Relaxed point defects in GeMg2O4 (Fd-3m)

Each is one defect in a periodic cell, named by the atoms that it adds and removes. Nearby atoms may have rearranged, and its site needn't be the most stable one. Unless it was free, the lattice is the bulk crystal's, which may come from another functional.

Mg in place of one O atom (Ge12Mg25O47, charge +2), loosely relaxed in r2SCAN:
84
Lattice="-8.2476 -4.1238 4.1238 -4.1238 4.1238 8.2476 -4.1238 8.2476 -4.1238" pbc="T T T"
O -6.192 6.097 -2.148
Mg -4.146 6.105 -2.108
Mg -6.213 8.189 -2.076
O -10.29 3.981 -0.087
O -6.096 8.18 -0.085
Mg -8.249 4.081 -0.023
O -6.202 4.107 0.012
Mg -6.157 6.131 -0.039
O -4.128 6.141 -0.046
O -4.155 2.046 0.062
Mg -2.097 2.087 0.064
O -8.249 6.142 0.073
Ge -7.234 1.011 1.043
Ge -7.028 9.231 0.973
Ge -11.249 4.997 1.055
O -10.334 2.03 2.018
O -12.434 3.958 1.968
O -8.258 4.116 2.044
Mg -6.161 4.091 2.041
O -6.08 6.125 2.031
O -8.245 0.004 2.126
O -6.213 2.029 2.122
Mg -4.187 2.016 2.121
O -2.182 2.005 2.137
O -4.123 4.071 2.118
Mg -8.052 6.12 2.086
Mg -11.186 7.175 2.072
O -7.922 8.119 2.081
O -4.181 -0.02 2.16
Ge -9.318 3.082 3.053
Ge -5.112 7.201 3.085
Ge -5.185 -1.051 3.216
O -10.303 8.171 3.779
O -12.272 6.244 3.899
O -8.343 10.213 3.942
Mg -12.329 4.071 4.026
O -10.371 -0.017 4.111
Mg -8.36 0.056 4.122
O -8.31 2.07 4.14
Mg -6.326 2.152 4.104
O -6.206 4.143 4.093
O -10.323 4.15 4.094
O -8.235 6.152 4.09
Mg -8.139 8.137 4.144
O -6.141 8.227 4.148
O -8.266 -2.037 4.221
Mg -4.191 4.153 4.178
O -4.209 1.953 4.302
Mg -10.184 6.127 4.31
O -6.196 -0.069 4.494
Ge -11.347 9.23 5.038
Ge -11.385 1.012 5.175
Ge -7.219 5.125 5.192
O -12.386 4.136 6.125
O -14.331 6.196 6.116
O -12.34 8.197 6.096
O -8.278 8.192 6.136
O -8.533 0.071 6.181
Mg -5.376 0.822 6.187
O -10.385 2.077 6.214
Mg -8.341 2.106 6.186
O -6.312 2.397 6.178
Mg -10.364 4.094 6.212
O -8.335 4.164 6.201
O -4.109 4.206 6.221
Mg -12.339 6.169 6.185
O -10.326 6.176 6.219
O -6.204 6.168 6.226
Mg -6.19 8.224 6.196
Mg -14.429 8.258 6.198
Ge -9.484 -1.012 7.258
Ge -5.181 3.287 7.28
Ge -9.275 7.197 7.256
O -8.284 2.052 8.217
Mg -14.415 6.123 8.197
O -12.363 6.162 8.235
O -10.419 0.019 8.33
O -12.37 2.074 8.302
Mg -10.346 2.073 8.292
O -10.328 4.102 8.261
Mg -8.301 4.127 8.279
O -6.27 4.198 8.32
Mg -12.373 2.094 10.379
O -10.326 2.081 10.393

Mg in place of one O atom (Ge12Mg25O47, charge +4), loosely relaxed in r2SCAN:
84
Lattice="-8.2476 -4.1238 4.1238 -4.1238 4.1238 8.2476 -4.1238 8.2476 -4.1238" pbc="T T T"
Mg -4.168 6.15 -2.015
O -6.191 6.218 -2.043
O -4.118 2.063 0.048
Mg -2.163 2.239 -0.017
O -10.455 4.165 -0.008
Mg -8.186 4.151 -0.035
O -6.176 4.178 0.043
Mg -6.164 6.202 0.007
O -4.116 6.261 -0.012
O -6.183 8.256 0.021
O -8.295 6.175 0.118
Ge -7.205 1.088 1.019
Ge -7.207 9.304 1.037
O -12.378 4.165 1.916
Mg -10.452 4.376 1.918
O -2.06 2.044 2.043
O -4.141 0.005 2.095
Mg -2.126 0.012 2.134
Mg -10.303 0.06 2.068
O -8.266 0.112 2.075
O -6.196 2.125 2.078
Mg -4.117 2.08 2.091
O -10.3 2.214 2.072
O -4.098 4.133 2.057
O -8.399 4.225 2.081
Mg -6.127 4.152 2.069
O -6.069 6.198 2.062
Mg -7.967 6.304 2.127
O -8.268 8.281 2.103
Ge -5.172 -1.06 3.118
Ge -5.085 7.256 3.114
Ge -9.138 2.984 3.235
O -8.391 -1.941 3.98
O -10.291 4.225 3.972
Mg -8.229 -0.007 4.143
O -10.297 0.112 4.106
Mg -6.144 2.034 4.078
O -6.174 4.135 4.131
Mg -4.092 4.165 4.075
O -12.254 6.175 4.076
O -8.273 6.216 4.099
O -10.269 8.281 4.103
O -6.167 8.265 4.133
O -8.234 10.323 4.139
O -6.182 -0.053 4.195
O -8.146 2 4.226
O -4.13 2.12 4.175
Mg -12.405 4.151 4.186
Mg -8.206 8.249 4.167
Ge -8.115 -3.622 4.257
Mg -10.246 6.304 4.405
Ge -11.352 1.088 5.166
Ge -7.208 5.176 5.164
Ge -11.335 9.304 5.165
O -6.285 2.023 6.087
O -8.177 -0.053 6.19
Mg -6.176 0.099 6.195
Mg -8.293 2.035 6.228
O -10.293 2.125 6.176
O -8.241 4.135 6.198
O -12.329 4.178 6.197
Mg -10.303 4.152 6.245
O -14.414 6.217 6.181
Mg -12.364 6.202 6.208
O -6.198 6.236 6.174
O -12.351 8.256 6.189
O -8.239 8.265 6.205
O -10.31 6.198 6.303
O -4.119 4.132 6.428
Ge -5.243 2.873 7.13
Ge -9.254 -1.06 7.2
Ge -9.258 7.257 7.287
O -10.277 0.005 8.231
O -8.197 2.12 8.242
Mg -14.387 6.15 8.203
O -12.324 2.063 8.254
Mg -10.281 2.079 8.255
O -10.314 4.133 8.274
O -5.945 4.132 8.254
Mg -8.296 4.165 8.28
O -12.383 6.261 8.255
Mg -10.237 0.012 10.246
Mg -12.389 2.239 10.209
O -10.329 2.044 10.312

Mg in place of one O atom (Ge12Mg25O47, charge -2), loosely relaxed in r2SCAN:
84
Lattice="-8.2476 -4.1238 4.1238 -4.1238 4.1238 8.2476 -4.1238 8.2476 -4.1238" pbc="T T T"
Mg -4.205 6.172 -2.079
O -6.252 6.222 -1.977
O -6.101 8.275 -0.068
Mg -2.078 2.04 0.037
O -4.148 2.061 0.006
O -10.379 4.045 -0.02
Mg -8.344 4.158 0.025
O -6.221 4.155 0.039
Mg -6.225 6.227 0.011
O -4.156 6.174 -0.004
O -8.294 6.209 0.095
Ge -7.057 9.396 0.917
Ge -7.271 1.027 1.027
Ge -11.307 5.225 1.132
O -4.131 -0.028 2.015
Mg -2.079 -0.037 2.036
O -2.351 1.921 2.003
O -10.36 2.014 2.04
Mg -4.264 2.001 2.034
O -6.248 2.112 2.027
O -12.455 4.03 2.031
O -7.962 8.343 1.966
O -8.293 0 2.065
O -4.149 4.114 2.078
O -8.311 4.201 2.064
Mg -6.231 4.16 2.059
O -6.206 6.176 2.059
Mg -8.25 6.276 2.149
Ge -5.118 -1.086 3.032
Ge -9.3 3.053 3.033
Ge -5.202 7.219 3.116
O -9.725 7.256 3.101
Mg -11.573 7.405 3.181
O -6.096 0.061 3.944
O -8.344 -2.037 4.106
O -10.322 -0.005 4.148
Mg -8.188 -0.016 4.099
O -8.242 2.077 4.051
Mg -6.253 2.093 4.055
O -4.145 2.085 4.089
Mg -12.329 4.128 4.067
O -6.181 4.078 4.1
Mg -8.243 8.168 4.06
O -8.3 10.21 4.124
O -10.281 3.987 4.18
Mg -4.235 4.141 4.192
O -8.038 6.086 4.228
O -6.214 8.26 4.16
O -12.025 6.006 4.314
Mg -9.986 5.893 4.389
Ge -11.332 9.226 5.123
Ge -11.374 1.039 5.152
Ge -7.113 5.056 5.271
Mg -5.748 0.314 5.849
O -7.697 0.299 5.883
O -6.092 2.23 6.135
O -10.312 2.004 6.226
Mg -8.187 2.078 6.207
O -12.388 4.09 6.223
O -8.275 4.09 6.223
O -4.135 4.17 6.228
Mg -12.328 6.242 6.199
O -14.351 6.254 6.168
O -8.297 8.233 6.15
Mg -6.221 8.226 6.199
Mg -14.457 8.274 6.242
Mg -10.376 4.033 6.262
O -10.278 6.132 6.303
O -6.157 6.174 6.266
O -12.457 8.297 6.299
Ge -9.804 -0.86 7.035
Ge -5.114 3.145 7.288
Ge -9.299 7.249 7.268
O -8.371 2.116 8.248
Mg -14.479 6.184 8.226
Mg -10.355 2.04 8.297
O -12.443 2.069 8.296
O -10.351 4.104 8.278
Mg -8.275 4.097 8.26
O -6.238 4.123 8.254
O -12.412 6.2 8.263
O -10.585 0.061 8.399
O -10.36 2.055 10.319
Mg -12.373 2.066 10.373

Mg in place of one O atom (Ge12Mg25O47, charge +3, atomic moments summing to 0.3 μB), loosely relaxed in r2SCAN:
84
Lattice="-8.2476 -4.1238 4.1238 -4.1238 4.1238 8.2476 -4.1238 8.2476 -4.1238" pbc="T T T"
O -6.177 6.232 -2.027
Mg -4.137 6.168 -2.005
Mg -6.239 8.262 -1.981
O -4.12 2.059 0.037
Mg -2.15 2.212 -0.012
O -10.428 4.17 0.029
Mg -8.201 4.153 -0.019
O -6.177 4.168 0.039
Mg -6.167 6.204 0.021
O -4.12 6.254 0.003
O -6.171 8.266 0.025
O -8.269 6.185 0.085
Ge -7.204 1.077 1.021
Ge -7.191 9.322 1.042
O -12.343 4.17 1.943
O -2.068 2.042 2.046
Mg -10.418 4.823 1.954
Mg -10.305 0.037 2.067
O -4.136 0.006 2.083
O -8.257 0.083 2.068
O -10.317 2.116 2.055
O -6.191 2.116 2.074
Mg -4.125 2.079 2.086
O -4.115 4.133 2.057
O -8.388 4.204 2.068
Mg -6.163 4.151 2.079
O -6.118 6.198 2.071
Mg -8.053 6.327 2.135
Mg -10.307 8.207 2.065
O -8.241 8.325 2.108
Ge -5.169 -1.057 3.113
Ge -5.103 7.25 3.107
Ge -9.209 2.984 3.162
O -8.377 -1.982 3.995
O -10.304 4.204 3.983
Mg -8.236 -0.013 4.136
O -10.304 0.083 4.114
Mg -6.165 2.025 4.082
O -6.159 4.117 4.148
Mg -4.095 4.158 4.075
O -12.286 6.185 4.103
O -8.227 6.219 4.145
O -10.263 8.325 4.131
O -6.162 8.27 4.134
O -8.226 10.352 4.146
O -6.191 -0.038 4.159
O -8.19 2.02 4.182
O -4.127 2.121 4.167
Mg -12.39 4.153 4.171
Mg -8.205 8.261 4.167
Ge -8.093 -3.679 4.279
Mg -10.237 6.328 4.319
Ge -11.351 1.077 5.168
Ge -7.196 5.165 5.176
Ge -11.33 9.322 5.181
O -6.283 1.955 6.089
Mg -14.353 8.262 6.132
O -8.213 -0.038 6.181
Mg -8.29 2.026 6.207
O -10.298 2.116 6.181
O -8.224 4.117 6.213
O -12.333 4.168 6.195
Mg -10.292 4.151 6.209
O -14.398 6.232 6.195
Mg -12.351 6.204 6.204
O -6.18 6.219 6.192
O -12.347 8.266 6.201
O -8.238 8.27 6.21
O -10.3 6.198 6.254
O -4.115 4.11 6.428
Ge -5.254 2.846 7.118
Ge -9.258 -1.057 7.203
Ge -9.265 7.25 7.268
O -10.288 0.006 8.235
Mg -10.286 2.079 8.247
O -8.204 2.12 8.245
Mg -14.376 6.168 8.235
O -12.335 2.059 8.252
O -10.315 4.133 8.257
O -5.944 4.11 8.257
Mg -8.297 4.158 8.276
O -12.369 6.254 8.252
Mg -12.383 2.212 10.222
O -10.326 2.042 10.304

Mg in place of one O atom (Ge12Mg25O47, charge +1, atomic moments summing to 0.7 μB), loosely relaxed in r2SCAN:
84
Lattice="-8.2476 -4.1238 4.1238 -4.1238 4.1238 8.2476 -4.1238 8.2476 -4.1238" pbc="T T T"
Mg -4.209 6.083 -2.08
O -6.254 6.199 -1.996
O -10.333 3.923 -0.093
O -6.051 8.217 -0.122
Mg -8.296 4.108 0.031
O -6.224 4.119 0.034
O -4.151 6.145 -0.01
Mg -6.197 6.178 0.031
O -4.161 2.068 0.057
Mg -2.079 2.088 0.08
O -8.317 6.193 0.12
Ge -6.916 9.323 0.923
Ge -7.254 1.029 1.049
Ge -11.244 4.902 1.098
Mg -9.373 8.961 1.85
Mg -2.088 -0.033 2.046
O -10.356 2.031 2.041
O -12.469 3.916 1.981
O -7.682 8.216 2.036
O -8.276 0.017 2.115
O -4.175 0.018 2.132
O -2.156 2.043 2.146
O -6.226 2.055 2.115
Mg -4.183 2.051 2.118
Mg -6.202 4.12 2.078
O -4.148 4.086 2.132
O -8.294 4.159 2.076
O -6.13 6.119 2.07
Mg -8.168 6.238 2.16
O -9.839 7.541 3.034
Ge -9.335 3.088 3.067
Ge -5.149 7.206 3.099
Ge -5.181 -1.035 3.155
Mg -12.328 4.074 4.04
O -12.297 6.237 4.009
O -8.372 10.165 4.004
O -10.4 -0.005 4.122
Mg -8.415 0.109 4.091
Mg -6.336 2.137 4.096
O -10.339 4.135 4.119
O -6.179 4.102 4.14
Mg -8.177 8.096 4.091
O -8.261 -1.98 4.237
O -8.32 2.09 4.157
Mg -4.178 4.141 4.189
Mg -10.181 6.109 4.23
O -8.161 6.091 4.186
O -6.156 8.218 4.188
O -6.206 -0.008 4.32
O -4.178 1.975 4.279
Ge -11.401 1.022 5.199
Ge -11.416 9.314 5.183
Ge -7.18 5.09 5.252
Mg -7.016 -1.113 5.86
O -14.292 6.274 6.126
O -8.318 8.199 6.122
O -8.462 0.062 6.185
O -10.377 2.075 6.225
O -6.278 2.26 6.195
O -12.405 4.144 6.155
Mg -10.359 4.104 6.215
O -8.309 4.12 6.244
O -4.136 4.176 6.243
Mg -12.323 6.23 6.193
O -10.326 6.192 6.186
Mg -6.234 8.215 6.2
O -12.425 8.268 6.245
Mg -8.307 2.076 6.25
O -6.183 6.166 6.276
Ge -9.407 -0.998 7.275
Ge -5.193 3.204 7.289
Ge -9.307 7.214 7.256
Mg -14.435 6.091 8.191
O -10.4 0.026 8.319
O -12.394 2.069 8.311
Mg -10.376 2.089 8.291
O -8.353 2.121 8.284
O -10.348 4.128 8.264
Mg -8.312 4.151 8.288
O -6.26 4.18 8.306
O -12.379 6.181 8.253
Mg -10.322 0.029 10.335
Mg -12.388 2.09 10.407
O -10.354 2.088 10.374

Mg in place of one O atom (Ge12Mg25O47, charge -1, atomic moments summing to 0.7 μB), loosely relaxed in r2SCAN:
84
Lattice="-8.2476 -4.1238 4.1238 -4.1238 4.1238 8.2476 -4.1238 8.2476 -4.1238" pbc="T T T"
Mg -4.184 6.163 -2.058
O -6.222 6.256 -1.947
Mg -2.106 2.046 0.022
O -4.156 2.056 -0.004
O -10.367 4.069 -0.005
Mg -8.307 4.151 0.026
O -6.219 4.161 0.032
Mg -6.211 6.235 0.034
O -4.146 6.182 0.002
O -6.107 8.287 -0.048
O -8.306 6.212 0.099
Ge -7.074 9.399 0.94
Ge -7.266 1.025 1.028
Ge -11.406 5.141 1.026
O -4.129 -0.03 2.015
O -2.347 1.913 1.974
O -10.358 2.025 2.033
Mg -4.262 2.007 2.026
O -6.249 2.117 2.026
O -7.996 8.352 1.991
O -8.297 -0.001 2.063
Mg -2.094 -0.02 2.054
O -12.429 4.068 2.051
O -4.145 4.112 2.072
O -8.325 4.21 2.065
Mg -6.219 4.16 2.059
O -6.191 6.179 2.062
Mg -8.203 6.273 2.151
Ge -5.122 -1.082 3.025
Ge -9.291 3.045 3.039
O -9.812 7.098 2.951
Ge -5.191 7.224 3.123
Mg -11.58 7.587 3.371
O -6.123 0.056 3.926
Mg -6.238 2.103 4.05
Mg -8.282 8.164 4.048
O -8.322 -2.037 4.122
O -10.316 -0.005 4.138
Mg -8.202 0.018 4.095
O -8.23 2.077 4.059
O -4.142 2.084 4.088
Mg -12.338 4.13 4.121
O -6.182 4.092 4.105
O -8.299 10.224 4.139
O -10.29 3.974 4.173
Mg -4.226 4.144 4.185
O -8.059 6.116 4.234
O -6.226 8.253 4.154
O -12.032 6.022 4.293
Mg -10.004 5.863 4.364
Ge -11.363 1.038 5.158
Ge -11.289 9.277 5.179
Ge -7.12 5.074 5.264
Mg -5.784 0.261 5.812
O -7.733 0.259 5.904
O -6.098 2.185 6.129
O -8.305 8.239 6.145
O -10.298 2.008 6.225
Mg -8.188 2.073 6.192
O -12.381 4.101 6.229
O -8.264 4.091 6.22
O -4.13 4.166 6.24
Mg -12.324 6.234 6.199
O -14.354 6.258 6.186
Mg -6.227 8.227 6.189
Mg -10.364 4.034 6.27
O -10.28 6.134 6.285
O -6.147 6.177 6.267
O -12.439 8.307 6.296
Ge -9.78 -0.896 7.03
Ge -5.13 3.122 7.267
Ge -9.302 7.246 7.259
Mg -14.47 6.158 8.225
Mg -10.342 2.033 8.291
O -12.431 2.07 8.291
O -8.338 2.102 8.263
O -10.343 4.099 8.284
Mg -8.268 4.097 8.255
O -6.217 4.117 8.26
O -12.411 6.204 8.265
O -10.574 0.059 8.394
Mg -10.322 0.024 10.341
O -10.36 2.045 10.324
Mg -12.371 2.073 10.342

Mg in place of one O atom (Ge12Mg25O47, charge -3, atomic moments summing to 0.7 μB), loosely relaxed in r2SCAN:
84
Lattice="-8.2476 -4.1238 4.1238 -4.1238 4.1238 8.2476 -4.1238 8.2476 -4.1238" pbc="T T T"
Mg -6.177 8.215 -2.064
Mg -4.181 6.143 -2.03
O -6.228 6.217 -1.953
O -4.136 2.072 0.014
Mg -2.066 2.051 0.027
O -10.378 4.045 -0.04
O -6.244 4.15 0.04
Mg -8.339 4.159 0.01
Mg -6.175 6.2 0.034
O -6.084 8.246 -0.04
O -4.069 6.087 0.082
O -8.29 6.206 0.096
Ge -7.05 9.393 0.906
Ge -7.268 1.036 1.024
Ge -11.304 5.196 1.124
O -8.283 -0.009 2.041
O -4.123 -0.014 2.041
O -2.312 1.904 1.994
O -10.344 2.021 2.013
Mg -4.242 2.025 2.042
O -6.253 2.103 2.037
O -7.999 8.362 1.959
O -12.427 3.998 2.053
O -4.3 4.09 2.111
O -8.323 4.2 2.055
Mg -6.271 4.158 2.071
O -6.239 6.186 2.07
Mg -8.277 6.285 2.139
Ge -5.115 -1.077 3.046
Ge -9.297 3.042 3.035
Mg -11.69 7.199 3.059
O -9.784 7.24 3.09
Ge -5.206 7.212 3.111
O -10.288 -0.021 3.989
O -6.11 0.053 3.974
Mg -8.277 8.174 4.047
O -8.322 -2.059 4.095
Mg -8.206 -0.015 4.078
O -8.227 2.07 4.05
Mg -6.236 2.092 4.056
O -4.145 2.082 4.096
Mg -12.296 4.062 4.114
O -6.197 4.076 4.114
O -6.234 8.263 4.138
O -8.302 10.213 4.13
O -10.243 4.001 4.174
Mg -4.233 4.145 4.176
O -8.05 6.103 4.222
O -11.976 5.933 4.356
Mg -9.995 5.913 4.411
Ge -11.305 9.212 5.107
Ge -11.234 0.91 5.28
Ge -7.122 5.067 5.265
O -7.76 0.284 5.903
Mg -5.804 0.318 5.889
O -6.117 2.226 6.142
O -8.304 8.226 6.13
Mg -8.212 2.099 6.214
O -8.265 4.118 6.241
O -4.137 4.158 6.222
Mg -12.333 6.247 6.193
O -6.147 6.168 6.248
O -14.357 6.252 6.166
Mg -6.216 8.219 6.151
O -10.282 2.164 6.254
O -12.396 4.106 6.25
Mg -10.373 4.097 6.282
O -10.269 6.153 6.329
O -12.449 8.291 6.286
Ge -9.955 -0.593 6.799
Ge -5.119 3.14 7.287
Ge -9.285 7.269 7.287
Mg -14.484 6.183 8.212
O -12.448 2.075 8.298
Mg -10.341 2.074 8.295
O -8.341 2.128 8.27
O -10.326 4.129 8.295
Mg -8.256 4.106 8.278
O -6.222 4.125 8.263
O -12.415 6.204 8.259
O -10.572 0.108 8.408
Mg -10.321 0.027 10.337
O -10.353 2.068 10.327
Mg -12.368 2.058 10.364

Mg in place of one Ge atom (Ge11Mg25O48, charge -2), relaxed in r2SCAN:
84
Lattice="-8.2476 -4.1238 4.1238 -4.1238 4.1238 8.2476 -4.1238 8.2476 -4.1238" pbc="T T T"
Mg -4.128 6.225 -2.058
Mg -6.149 8.243 -2.057
O -6.205 6.175 -2.048
O -10.211 4.027 -0.098
O -4.116 2.059 0.002
Mg -2.021 2.063 0.001
Mg -8.285 4.123 -0.008
O -6.194 4.123 0.007
O -8.224 6.186 -0.001
Mg -6.193 6.192 -0.003
O -4.151 6.171 0.033
O -6.207 8.235 0.011
Ge -7.199 1.031 1.021
Mg -11.341 5.152 1.03
Ge -7.223 9.283 1.028
O -8.247 0.017 2.038
Mg -10.305 0.001 2.066
O -4.118 0 2.059
O -10.306 2.035 2.065
O -6.164 2.068 2.063
Mg -4.118 2.054 2.066
O -2.091 2.068 2.069
O -8.218 4.112 2.068
Mg -6.191 4.124 2.062
O -4.14 4.114 2.086
Mg -8.291 6.188 2.062
O -6.2 6.179 2.067
Mg -10.307 8.212 2.064
O -8.238 8.265 2.075
O -12.469 4.027 2.16
O -10.215 6.283 2.156
Ge -5.16 -1.042 3.104
Ge -9.288 3.096 3.082
Ge -5.16 7.222 3.094
O -8.345 -1.96 4.026
O -10.333 0.017 4.124
Mg -8.249 -0.035 4.122
O -6.178 0.028 4.115
O -8.245 2.053 4.126
Mg -6.189 2.057 4.127
O -4.138 2.074 4.113
Mg -12.379 4.122 4.086
O -6.18 4.108 4.118
Mg -4.12 4.12 4.133
O -12.371 6.186 4.147
Mg -10.309 6.188 4.08
O -8.233 6.194 4.138
Mg -8.251 8.25 4.12
O -10.296 8.265 4.132
O -6.188 8.264 4.128
O -8.248 10.286 4.123
O -10.303 4.112 4.152
Ge -11.343 9.283 5.148
Ge -11.351 1.03 5.173
Ge -7.217 5.148 5.154
O -8.256 0.028 6.194
O -10.309 2.068 6.207
Mg -8.244 2.057 6.183
O -6.188 2.058 6.183
O -12.364 4.123 6.177
Mg -10.309 4.124 6.18
O -8.253 4.108 6.191
O -4.13 4.118 6.16
O -14.419 6.175 6.167
Mg -12.374 6.192 6.178
O -10.304 6.179 6.171
O -6.2 6.196 6.172
Mg -14.428 8.243 6.222
O -12.36 8.235 6.164
O -8.243 8.264 6.184
Ge -9.267 -1.043 7.211
Ge -5.143 3.097 7.228
Ge -9.277 7.222 7.211
O -8.258 2.073 8.233
O -10.285 4.115 8.231
O -6.212 4.118 8.241
Mg -14.429 6.225 8.243
O -12.338 6.171 8.221
O -10.312 0 8.253
O -12.369 2.059 8.255
Mg -10.305 2.055 8.253
Mg -8.238 4.12 8.251
O -10.302 2.069 10.28
Mg -12.37 2.063 10.35

Ge in place of one O atom (Ge13Mg24O47, charge +2), loosely relaxed in r2SCAN:
84
Lattice="-8.2476 -4.1238 4.1238 -4.1238 4.1238 8.2476 -4.1238 8.2476 -4.1238" pbc="T T T"
Mg -2.058 4.106 -2.05
O -6.258 6.174 -1.991
Mg -4.16 6.166 -2.034
O -10.36 3.93 -0.2
Mg -8.271 4.056 -0.06
O -4.141 2.044 0.036
Mg -2.111 2.061 0.002
O -6.238 4.141 0.036
Mg -6.127 6.159 0.013
O -4.094 6.209 -0.014
O -6.233 8.198 0.01
O -8.471 6.151 0.218
Ge -11.581 4.861 0.772
Ge -7.223 1.018 1.032
Ge -7.207 9.351 0.974
Ge -9.757 5.784 1.766
O -10.342 2.042 2.019
O -12.513 4.019 2.042
O -4.125 4.101 2.049
O -8.475 4.277 2.018
O -5.95 6.163 2.036
O -8.25 -0.018 2.071
O -4.168 -0.017 2.095
Mg -2.133 -0.033 2.074
O -2.069 2.027 2.067
O -6.226 2.091 2.072
Mg -4.135 2.065 2.065
Mg -6.163 4.125 2.05
O -8.226 8.438 2.128
Mg -7.683 6.637 2.421
Ge -5.234 -1.022 3.096
Ge -9.356 3.046 3.104
Ge -4.994 7.252 3.112
O -8.359 -2.116 4.031
O -10.317 4.226 4.049
O -10.301 -0.01 4.129
Mg -8.262 -0.046 4.134
O -8.271 2.062 4.102
Mg -6.219 2.083 4.11
O -4.171 2.085 4.086
Mg -12.383 4.147 4.088
O -6.226 4.147 4.077
Mg -4.131 4.128 4.089
O -12.28 6.185 4.069
O -6.192 8.19 4.077
O -8.28 10.344 4.147
O -6.217 -0.037 4.216
O -8.204 6.268 4.25
O -10.3 8.291 4.153
Mg -8.3 8.35 4.245
Mg -10.235 6.293 4.312
Ge -11.341 1.024 5.154
Ge -7.197 5.142 5.211
Ge -11.382 9.302 5.167
O -6.243 2.117 6.145
O -4.146 4.108 6.146
O -14.369 6.182 6.112
O -8.176 -0.035 6.17
O -10.308 2.082 6.172
Mg -8.279 2.057 6.172
Mg -10.296 4.135 6.188
O -8.275 4.113 6.191
O -12.307 4.168 6.15
Mg -12.358 6.193 6.167
O -6.174 6.189 6.213
O -12.39 8.24 6.179
O -8.254 8.27 6.244
Mg -6.133 0.173 6.269
O -10.318 6.196 6.254
Ge -9.254 -1.051 7.185
Ge -5.195 3.102 7.194
Ge -9.284 7.229 7.277
O -10.301 -0.009 8.201
Mg -10.287 2.048 8.243
O -8.264 2.069 8.227
Mg -8.273 4.117 8.248
Mg -14.439 6.1 8.168
O -12.39 6.163 8.244
O -12.305 2.043 8.272
O -10.315 4.104 8.251
O -6.224 4.116 8.255
Mg -10.315 -0.046 10.216
Mg -12.391 2.048 10.282
O -10.323 2.027 10.318

Ge in place of one O atom (Ge13Mg24O47, charge +4), loosely relaxed in r2SCAN:
84
Lattice="-8.2476 -4.1238 4.1238 -4.1238 4.1238 8.2476 -4.1238 8.2476 -4.1238" pbc="T T T"
Mg -4.141 6.148 -1.974
O -6.228 6.181 -1.991
Mg -6.283 8.224 -1.921
Mg -8.033 4.036 -0.091
O -4.113 2.039 0.043
Mg -2.146 2.187 0
Mg -6.066 6.174 0.043
O -4.075 6.236 0.014
O -10.474 4.206 0.086
O -6.112 4.161 0.051
O -6.227 8.212 0.082
O -8.464 6.116 0.174
Ge -12.317 4.495 0.39
Ge -7.209 1.041 1.034
Ge -7.213 9.336 1.054
Ge -9.924 5.439 1.36
O -10.342 2.082 2.022
O -8.471 4.278 1.982
Mg -10.296 0.017 2.065
O -8.248 0.025 2.073
O -4.146 -0.002 2.092
O -2.067 2.009 2.059
O -6.198 2.113 2.059
Mg -4.116 2.078 2.09
O -12.473 4.062 2.088
Mg -6.079 4.138 2.074
O -4.076 4.107 2.076
O -5.996 6.166 2.062
O -8.278 8.342 2.137
Mg -7.815 6.455 2.275
Ge -5.23 -1.008 3.066
Ge -9.355 3.059 3.133
Ge -5.036 7.256 3.128
O -8.34 -2.058 4.066
O -10.3 0.048 4.117
Mg -8.268 -0.004 4.129
O -8.26 2.081 4.103
Mg -6.227 2.066 4.057
O -6.188 4.142 4.115
Mg -12.361 4.155 4.135
O -10.307 4.21 4.101
Mg -4.094 4.152 4.095
O -12.303 6.191 4.103
O -8.254 6.229 4.148
O -6.187 8.235 4.109
O -10.278 8.279 4.11
O -8.239 10.468 4.135
O -6.214 -0.03 4.169
O -4.157 2.103 4.169
Mg -8.251 8.294 4.208
Mg -10.272 6.248 4.296
Ge -11.324 1.055 5.181
Ge -7.211 5.165 5.18
Ge -11.345 9.293 5.16
O -6.302 2.012 6.068
O -8.212 -0.031 6.168
Mg -6.206 0.06 6.203
O -10.299 2.102 6.202
Mg -8.313 2.052 6.167
Mg -10.292 4.145 6.214
O -8.222 4.124 6.224
O -12.322 4.175 6.188
O -14.418 6.231 6.218
Mg -12.367 6.182 6.175
O -6.189 6.207 6.201
O -12.366 8.249 6.2
O -8.231 8.268 6.206
O -4.102 4.131 6.314
O -10.307 6.207 6.255
Ge -5.237 2.942 7.031
Ge -9.261 -1.06 7.191
Ge -9.233 7.219 7.254
O -10.284 -0.007 8.23
Mg -10.281 2.061 8.243
O -8.203 2.107 8.238
Mg -14.374 6.128 8.245
O -12.316 2.053 8.279
O -10.306 4.117 8.269
Mg -8.288 4.144 8.266
O -5.96 4.118 8.255
O -12.373 6.214 8.252
Mg -10.254 0 10.233
O -10.323 2.023 10.312
Mg -12.392 2.131 10.265
